Relaxed structures from a DFT study of the etch step (*O)3SiH + HF(g) + NH3(g) → (*O)2SiHF + *OH + NH3(g) (HF breaking the Si-O back bond, with NH3 as the proton's relay) on α-cristobalite SiO2(101) with 4.9 Si-H per nm²

They can include metastable forms, forms that only their symmetry keeps from distorting, and reference structures, such as a clean host or a free molecule. Many lattices were held, and may come from another functional. Learned potentials proposed many of the starting structures, and made any amorphous part.

A slab (1 F, 17 H, 56 O and 32 Si atoms), relaxed in r2SCAN+rVV10 with the first 40 atoms held:
106
Lattice="12.8567 0 0 -2.0524 12.6918 0 0 0 25" pbc="T T F"
H 7.08 2.814 6
H 3.353 5.987 6
H -0.375 9.16 6
H 8.755 12.333 6
H 1.73 0.184 6.474
H 10.859 3.357 6.474
H 7.132 6.53 6.474
H 3.405 9.703 6.474
O 5.86 1.102 7.332
O 2.133 4.275 7.332
O 11.262 7.448 7.332
O 7.535 10.621 7.332
Si 6.589 2.542 7.355
Si 2.862 5.715 7.355
Si -0.866 8.888 7.355
Si 8.264 12.061 7.355
Si 2.254 0.295 7.843
O 9.267 0.518 7.774
Si 11.383 3.467 7.843
O 5.539 3.691 7.774
Si 7.656 6.64 7.843
O 1.812 6.864 7.774
Si 3.929 9.813 7.843
O 10.941 10.037 7.774
O 0 2.816 7.898
O 9.129 5.989 7.898
O 5.402 9.162 7.898
O 1.675 12.335 7.898
Si 5.232 0.017 8.345
O 2.383 1.84 8.29
Si 1.505 3.19 8.345
O 11.512 5.013 8.29
Si 10.634 6.363 8.345
O 7.785 8.186 8.29
Si 6.907 9.536 8.345
O 4.058 11.358 8.29
O 7.806 2.577 8.414
O 4.078 5.75 8.414
O 0.351 8.923 8.414
O 9.481 12.096 8.414
Si 9.105 1.719 8.843
Si 5.377 4.892 8.846
Si 1.648 8.062 8.843
Si 10.774 11.238 8.842
O 10.409 2.674 8.864
O 6.681 5.848 8.866
O 2.953 9.019 8.87
O -0.773 12.187 8.868
O 1.56 3.842 9.823
O 10.699 7.019 9.821
O 6.924 10.158 9.844
O 5.261 0.604 9.859
O 8.923 1.119 10.327
O 5.182 4.29 10.33
O 1.443 7.426 10.31
O 10.515 10.651 10.322
Si 4.64 0.306 11.321
O 0.362 2.08 11.309
Si 1.036 3.546 11.316
O 9.32 5.347 11.256
Si 10.126 6.743 11.301
O 5.689 8.383 11.313
Si 6.389 9.843 11.333
O 1.794 11.585 11.26
O 3.635 1.503 11.721
O -0.057 4.653 11.746
O 9.112 7.92 11.724
O 11.07 0.644 11.835
Si 9.614 1.345 11.765
Si 5.821 4.407 11.811
Si 2.05 7.583 11.798
O -0.273 10.022 11.806
Si -1.699 10.774 11.796
O 5.325 10.959 11.796
O 7.302 3.763 11.851
O 3.533 6.948 11.878
O 9.799 2.924 12.091
O 2.142 9.142 12.204
O -1.458 12.317 12.223
Si 12.579 0.987 12.311
Si 8.808 4.194 12.266
O 5.931 5.951 12.282
Si 5.045 7.305 12.339
Si 1.211 10.463 12.283
O 2.254 3.619 12.379
O 11.32 6.71 12.39
O 7.583 9.902 12.419
O 5.775 0.21 12.481
O 8.612 0.673 12.833
Si 3.522 2.702 12.814
O 4.866 3.598 12.829
Si -0.228 5.856 12.823
O 1.082 6.805 12.827
Si 8.906 9.074 12.843
O 10.175 10.077 12.868
Si 4.496 11.584 13.028
H 3.535 10.598 13.515
H 8.925 0.437 13.708
H 12.6 1.491 13.694
H 8.86 4.669 13.657
H 5.067 7.843 13.708
H 1.165 10.99 13.652
H 3.306 2.171 14.162
H -0.421 5.332 14.178
H 8.736 8.507 14.183
F 5.332 11.859 14.355
